Relaxed structures from a DFT study of the asymmetric 52.2° grain boundary (3 -4 0)/(2 -11 10) (Σ75) in L12 Al3Sc

They can include metastable forms and reference structures, such as a clean host or a free molecule. Learned potentials proposed many of the starting structures, and made any amorphous part.

A form of the boundary (360 Al and 120 Sc atoms), relaxed in r2SCAN:
480
Lattice="12.2598 0 0.0036 -4.0866 20.433 -0.0136 2.7839 8.356 33.5542" pbc="T T T"
Sc 0 0 0
Sc 8.18 0.005 0.002
Al -2.043 10.217 0
Al 2.041 10.214 0.007
Sc -0.006 20.428 -0.012
Al 2.052 7.346 0.409
Al 6.145 7.354 0.371
Al 10.232 7.352 0.387
Al -0.003 17.574 0.42
Al 4.067 17.574 0.415
Al 8.155 17.575 0.413
Al 2.061 4.493 0.817
Al 6.142 4.498 0.805
Al 10.231 4.495 0.815
Sc -0.014 14.716 0.85
Sc 4.069 14.71 0.829
Sc 8.16 14.718 0.834
Al 2.046 1.633 1.229
Al 6.134 1.63 1.231
Al 10.218 1.638 1.233
Al 4.08 11.845 1.236
Al 8.176 11.855 1.226
Al 0.001 11.849 1.262
Sc 0.016 8.985 1.647
Sc 4.089 8.979 1.628
Sc 8.195 8.991 1.601
Al 2.036 19.21 1.644
Al -2.057 19.206 1.651
Al 6.104 19.223 1.654
Al 0.022 6.127 2.031
Al 4.101 6.119 2.033
Al 8.196 6.125 2.005
Al 2.025 16.339 2.07
Al 6.097 16.342 2.061
Al -2.059 16.353 2.058
Al 6.116 13.477 2.449
Sc 0.014 3.281 2.46
Sc 4.109 3.264 2.456
Sc 8.173 3.276 2.454
Al -2.04 13.506 2.491
Al 2.028 13.47 2.489
Al 2.042 10.606 2.895
Al 6.136 10.616 2.855
Al 10.253 10.63 2.887
Al -0.004 20.84 2.861
Al 4.069 20.856 2.92
Al 8.153 20.856 2.896
Al 6.16 7.729 3.191
Al 10.25 7.772 3.241
Al 2.059 7.756 3.286
Sc 0.004 17.982 3.304
Sc 4.044 17.973 3.281
Sc 8.114 17.987 3.267
Al 2.086 4.898 3.698
Al 6.148 4.92 3.667
Al 10.237 4.897 3.703
Al -0.007 15.108 3.734
Al 4.047 15.089 3.692
Al 8.137 15.129 3.692
Al 2.036 2.046 4.095
Al 10.21 2.049 4.102
Al 6.135 2.062 4.131
Sc 4.062 12.231 4.096
Sc 8.194 12.267 4.073
Sc 0.026 12.253 4.162
Al 8.242 9.421 4.444
Al 4.092 9.366 4.471
Al -2.084 19.602 4.521
Al 6.042 19.666 4.547
Al 0.04 9.397 4.591
Al 2.049 19.624 4.559
Sc 8.231 6.569 4.843
Sc 0.03 6.535 4.876
Sc 4.114 6.555 4.899
Al -2.09 16.725 4.869
Al 6.016 16.765 4.925
Al 2.027 16.713 4.965
Al 0.05 3.727 5.329
Al 8.204 3.77 5.311
Al 6.097 13.866 5.3
Al 4.15 3.738 5.384
Al 2.022 13.818 5.403
Al -2.037 13.943 5.366
Al 6.12 11.076 5.695
Sc 0.008 21.234 5.669
Al 10.265 11.07 5.767
Al 6.271 8.172 5.863
Al 2.081 10.909 5.859
Sc 8.134 21.272 5.86
Sc 3.995 21.381 5.938
Al 10.234 8.229 6.083
Al 8.041 18.432 6.067
Al 0.015 18.326 6.189
Al 3.985 18.366 6.189
Al 2.069 8.122 6.304
Sc 4.015 15.368 6.538
Al 6.253 5.295 6.601
Sc 0.036 15.524 6.64
Sc 7.961 15.651 6.559
Al 10.326 2.689 6.736
Al 2.149 5.312 6.683
Al 10.123 5.432 6.71
Al 2.123 2.555 6.838
Al 8.269 12.79 6.846
Al 4.055 12.492 7.045
Al 0.084 12.663 7.154
Al 5.81 2.526 7.286
Sc 4.41 9.429 7.273
Sc 8.108 9.92 7.28
Al -2.052 19.928 7.286
Al 5.917 19.952 7.404
Al -2.147 17.249 7.511
Al 1.956 19.812 7.457
Al -0.005 6.96 7.591
Sc -0.114 9.81 7.646
Al 8.195 3.354 8.007
Al 4.191 6.535 8.02
Al 2.182 17.028 7.974
Al 6.159 13.903 8.102
Al 5.536 17.243 8.064
Al 9.94 14.66 8.228
Sc 12.316 4.166 8.304
Al 6.853 7.414 8.336
Al -0.105 21.368 8.446
Al 9.698 8.107 8.697
Al 2.543 10.727 8.726
Al 1.82 14.182 8.744
Sc 7.96 18.678 8.819
Al 3.576 21.28 8.949
Al -3.142 21.855 8.865
Al 5.608 11.291 8.984
Sc 3.327 3.729 9.245
Sc -0.136 18.401 9.156
Al 6.117 4.728 9.326
Al 8.157 12.041 9.328
Al 10.799 12.562 9.287
Sc 6.257 22.153 9.306
Al 4.221 15.09 9.481
Sc 8.885 5.569 9.663
Sc 1.998 7.654 9.69
Al 7.064 15.862 9.684
Al 11.539 6.582 9.966
Al 4.731 8.59 9.985
Al 9.617 16.76 10.04
Al 2.703 18.801 10.026
Al 5.498 19.592 10.167
Sc 7.466 9.43 10.315
Al 10.206 10.261 10.276
Sc 0.691 11.451 10.537
Al 3.431 12.523 10.543
Al 1.442 22.519 10.47
Al -1.202 21.53 10.713
Al 8.235 3.041 10.778
Sc -0.554 15.076 10.836
Al 8.048 20.544 10.794
Sc 6.169 13.355 10.931
Al 8.924 14.194 10.878
Al 2.103 16.227 10.932
Al 10.913 4.004 10.957
Al 1.405 5.004 10.987
Al 4.056 5.962 11.008
Al 6.798 6.857 11.233
Sc 4.861 17.135 11.348
Al 9.527 7.782 11.481
Al 0.011 8.805 11.516
Al 7.574 17.993 11.545
Al 2.711 9.781 11.647
Al 0.754 19.913 11.625
Sc -2.032 19.003 11.747
Al 5.432 10.744 11.844
Sc 3.48 20.918 11.858
Al 8.195 11.629 12.051
Al 10.934 12.602 12.124
Al 6.151 21.903 12.117
Sc 8.917 22.835 12.099
Al 3.443 3.382 12.195
Al 1.415 13.606 12.248
Sc 6.145 4.304 12.309
Al 4.117 14.59 12.4
Al 8.875 5.222 12.535
Al 6.881 15.485 12.6
Al 0.094 17.372 12.641
Sc 11.601 6.219 12.735
Al 2.064 7.165 12.724
Al 9.654 16.394 12.751
Sc 4.774 8.128 12.859
Al 2.778 18.34 12.93
Al 7.492 9.055 13.114
Al 5.516 19.296 13.113
Sc 10.236 10.005 13.218
Al 0.703 10.989 13.357
Al 8.235 20.256 13.406
Al -1.314 21.193 13.441
Al 1.373 22.135 13.428
Sc 3.422 11.965 13.466
Al 6.161 12.888 13.679
Al 4.091 23.103 13.65
Al 10.936 3.612 13.792
Sc 8.908 13.82 13.786
Al 1.41 4.582 13.869
Al -0.615 14.793 13.856
Al 4.105 5.541 13.969
Sc 2.089 15.777 14.013
Al 6.824 6.477 14.137
Al 4.81 16.719 14.204
Al 9.553 7.427 14.334
Al 12.29 8.393 14.437
Sc 7.552 17.642 14.375
Al 2.737 9.343 14.527
Al 10.286 18.583 14.516
Sc 0.73 19.545 14.576
Al 5.466 10.293 14.704
Al 3.436 20.514 14.73
Al 8.206 11.237 14.882
Sc 6.152 21.475 14.942
Al 10.931 12.201 15.006
Al 8.894 22.441 15.03
Al 1.386 13.175 15.104
Sc -0.638 23.388 15.109
Al 6.158 3.899 15.244
Al 4.116 14.129 15.268
Sc 8.882 4.841 15.415
Al 6.857 15.059 15.44
Al 11.606 5.801 15.565
Al 9.591 16.002 15.576
Sc 2.07 6.746 15.65
Al 0.049 16.969 15.674
Al 4.79 7.705 15.761
Al 2.768 17.933 15.816
Sc 7.515 8.648 15.96
Al 5.488 18.878 15.988
Al 10.241 9.61 16.097
Sc 0.701 10.576 16.209
Al 8.214 19.832 16.168
Al 3.426 11.535 16.329
Al -1.311 20.793 16.259
Al 1.408 21.75 16.348
Sc 6.157 12.47 16.498
Al 4.12 22.704 16.529
Al 8.895 13.417 16.659
Al 6.844 23.648 16.682
Sc -0.646 14.384 16.779
Al -2.69 24.601 16.766
Al 4.113 5.141 16.862
Al 2.063 15.372 16.886
Al 6.837 6.085 17.015
Sc 4.8 16.319 17.046
Al 9.549 7.039 17.197
Al 7.531 17.254 17.215
Al 12.268 7.996 17.285
Sc 10.256 18.213 17.335
Al 2.743 8.957 17.376
Al 0.717 19.179 17.447
Al 5.469 9.911 17.556
Sc 3.443 20.141 17.585
Al 8.19 10.856 17.728
Al 6.167 21.084 17.784
Al 10.908 11.82 17.87
Sc 8.887 22.043 17.894
Al 1.366 12.787 17.968
Al -0.649 22.988 17.979
Al 4.1 13.73 18.104
Sc 2.076 23.948 18.129
Al 6.841 14.66 18.277
Al 4.799 24.89 18.301
Sc 11.595 5.401 18.435
Al 9.571 15.614 18.44
Al 2.063 6.348 18.514
Al 0.026 16.588 18.538
Sc 4.805 7.314 18.602
Al 2.751 17.552 18.662
Al 7.521 8.275 18.814
Al 5.491 18.496 18.84
Sc 10.227 9.244 18.968
Al 0.672 10.206 19.028
Al 8.221 19.446 19.017
Al -1.333 20.396 19.108
Sc 3.405 11.147 19.169
Al 1.404 21.362 19.211
Al 6.147 12.07 19.341
Al 4.133 22.312 19.408
Sc 8.868 13.012 19.531
Al 6.852 23.248 19.575
Al 11.572 13.996 19.689
Al 9.547 24.207 19.675
Sc 2.049 14.969 19.759
Al 0.021 25.177 19.753
Al 6.866 5.686 19.894
Al 4.796 15.901 19.865
Al 9.584 6.654 20.116
Al 12.271 7.596 20.104
Al 2.722 8.533 20.138
Sc 7.535 16.824 20.078
Al 10.254 17.8 20.187
Sc 0.721 18.784 20.326
Al 5.441 9.493 20.431
Al 3.465 19.734 20.43
Al 8.179 10.449 20.614
Sc 6.183 20.661 20.685
Al 1.303 12.395 20.793
Al 8.893 21.624 20.82
Sc -0.644 22.57 20.809
Al 10.864 11.417 20.903
Al 4.077 13.304 20.944
Al 2.083 23.567 21.009
Al 6.84 14.199 21.144
Sc 4.812 24.485 21.235
Al 9.542 15.183 21.296
Al 7.514 25.407 21.349
Sc 2.04 5.954 21.445
Al 4.806 6.886 21.427
Al 0.023 16.187 21.42
Al 2.762 17.16 21.493
Sc 7.477 7.871 21.686
Al 5.525 18.045 21.701
Sc 12.989 9.786 21.797
Al 10.203 8.876 21.919
Al 8.247 19.008 21.897
Al 3.383 10.796 22
Al 10.947 19.984 22.028
Al 1.43 21.007 22.063
Sc 6.096 11.654 22.196
Al 4.159 21.932 22.311
Al 6.902 22.827 22.536
Al 8.854 12.562 22.612
Sc 4.788 15.434 22.613
Al 9.552 23.785 22.557
Al 0.044 24.785 22.587
Sc 11.511 13.713 22.708
Al 2.033 14.595 22.666
Al 12.159 7.259 22.831
Al 2.909 8.245 22.75
Al 2.722 25.748 22.766
Al 7.526 16.266 23.001
Sc 10.266 17.338 23.008
Al 9.515 6.27 23.075
Sc 3.491 19.359 23.229
Al 0.751 18.528 23.268
Al 5.459 9.197 23.377
Al 8.254 9.988 23.518
Al 1.34 12.029 23.504
Al 6.226 20.199 23.56
Al -0.582 22.207 23.578
Al 3.893 12.927 23.86
Sc 8.959 21.135 23.854
Sc 2.072 23.22 23.881
Al 6.736 13.699 24.063
Sc 4.7 6.636 24.238
Al 2.8 16.748 24.217
Al 4.84 24.061 24.218
Al 0.158 16.227 24.257
Sc 7.63 25.06 24.299
Sc 11.093 10.388 24.388
Al 7.382 7.509 24.595
Al 5.349 17.498 24.56
Al 14.099 6.934 24.679
Sc 2.997 10.111 24.725
Al 9.137 14.607 24.8
Al 8.414 18.062 24.819
Al 1.26 20.682 24.847
Al 11.063 7.421 25.098
Al 4.104 21.375 25.208
Sc -1.359 24.623 25.24
Al 1.017 14.129 25.316
Al 4.798 14.886 25.442
Al 5.422 11.546 25.48
Al 6.766 22.254 25.524
Al 2.763 25.435 25.538
Al 8.775 11.761 25.57
Sc 11.071 18.979 25.898
Al 13.104 11.54 26.033
Al 10.962 21.829 25.954
Al 5.04 8.837 26.14
Al 9.001 8.977 26.088
Al 13.009 8.861 26.258
Sc 2.849 18.869 26.264
Sc 6.547 19.36 26.271
Al 5.147 26.263 26.258
Al 10.873 16.126 26.39
Al 6.902 16.297 26.5
Al 2.688 15.999 26.699
Al 8.834 26.234 26.706
Al 0.834 23.356 26.835
Al 0.631 26.1 26.809
Sc 10.921 13.265 26.904
Al 4.704 23.494 26.944
Al 8.809 23.477 26.861
Sc 2.996 13.138 26.985
Sc 6.942 13.421 27.006
Al 8.889 20.667 27.24
Al 6.972 10.423 27.355
Al 10.942 10.463 27.355
Al 2.916 10.357 27.477
Al 0.723 20.56 27.461
Sc 6.962 7.408 27.606
Sc 2.824 7.517 27.684
Al 8.876 17.88 27.685
Al 4.686 20.617 27.681
Al 0.692 17.719 27.777
Al 4.837 17.713 27.849
Sc 10.949 7.555 27.875
Al 8.935 14.971 28.141
Al 12.994 14.846 28.178
Al 4.86 14.923 28.244
Al 2.753 25.019 28.233
Al 6.807 25.051 28.16
Al 10.907 25.062 28.215
Al 4.941 12.024 28.619
Al 8.93 12.076 28.579
Sc 6.843 22.234 28.645
Al 13.047 12.064 28.676
Sc 2.726 22.22 28.701
Sc 10.927 22.254 28.668
Al 4.915 9.123 28.997
Al 8.908 9.165 28.986
Al 13.041 9.187 29.024
Al 10.918 19.392 28.953
Al 2.715 19.368 29.101
Al 6.865 19.423 29.073
Sc 10.931 16.536 29.382
Sc 6.895 16.558 29.448
Al 0.747 26.74 29.442
Al 4.822 26.727 29.413
Al 8.922 26.743 29.449
Sc 2.763 16.522 29.471
Al 10.964 13.681 29.81
Al 0.72 23.892 29.841
Al 8.871 23.891 29.846
Al 2.82 13.66 29.852
Al 6.91 13.7 29.852
Al 4.809 23.868 29.877
Sc 10.953 10.807 30.24
Sc 2.844 10.802 30.277
Sc 6.913 10.816 30.263
Al 0.708 21.017 30.303
Al 8.898 21.033 30.258
Al 4.797 21.06 30.353
Al 2.804 7.933 30.648
Al 6.888 7.933 30.624
Al 8.915 18.183 30.649
Al 10.961 7.949 30.683
Al 0.704 18.159 30.657
Al 4.821 18.173 30.689
Al 4.841 15.312 31.096
Al 8.929 15.319 31.055
Al 12.997 15.283 31.053
Sc 2.785 25.513 31.09
Sc 6.848 25.525 31.089
Sc 10.943 25.508 31.085
Al 4.86 12.447 31.483
Al 8.932 12.45 31.474
Al 13.017 12.436 31.486
Al 2.761 22.664 31.539
Al 6.856 22.67 31.511
Al 10.935 22.662 31.513
Al 4.853 9.566 31.89
Al 8.921 9.579 31.9
Al 13.014 9.583 31.893
Sc 2.762 19.798 31.943
Sc 6.868 19.81 31.916
Sc 10.941 19.804 31.898
Al 2.781 16.934 32.318
Al 6.877 16.944 32.308
Al 10.956 16.94 32.282
Al 0.739 27.151 32.311
Al 4.823 27.159 32.313
Al 8.912 27.156 32.316
Sc 2.797 14.071 32.711
Sc 6.889 14.079 32.715
Sc 10.971 14.073 32.694
Al 0.726 24.294 32.729
Al 4.815 24.291 32.739
Al 8.896 24.296 32.728
Al 2.802 11.214 33.131
Al 6.89 11.215 33.129
Al 10.96 11.215 33.124
Al 8.905 21.443 33.136
Al 0.725 21.437 33.157
Al 4.812 21.435 33.173
Al 8.916 18.575 33.537
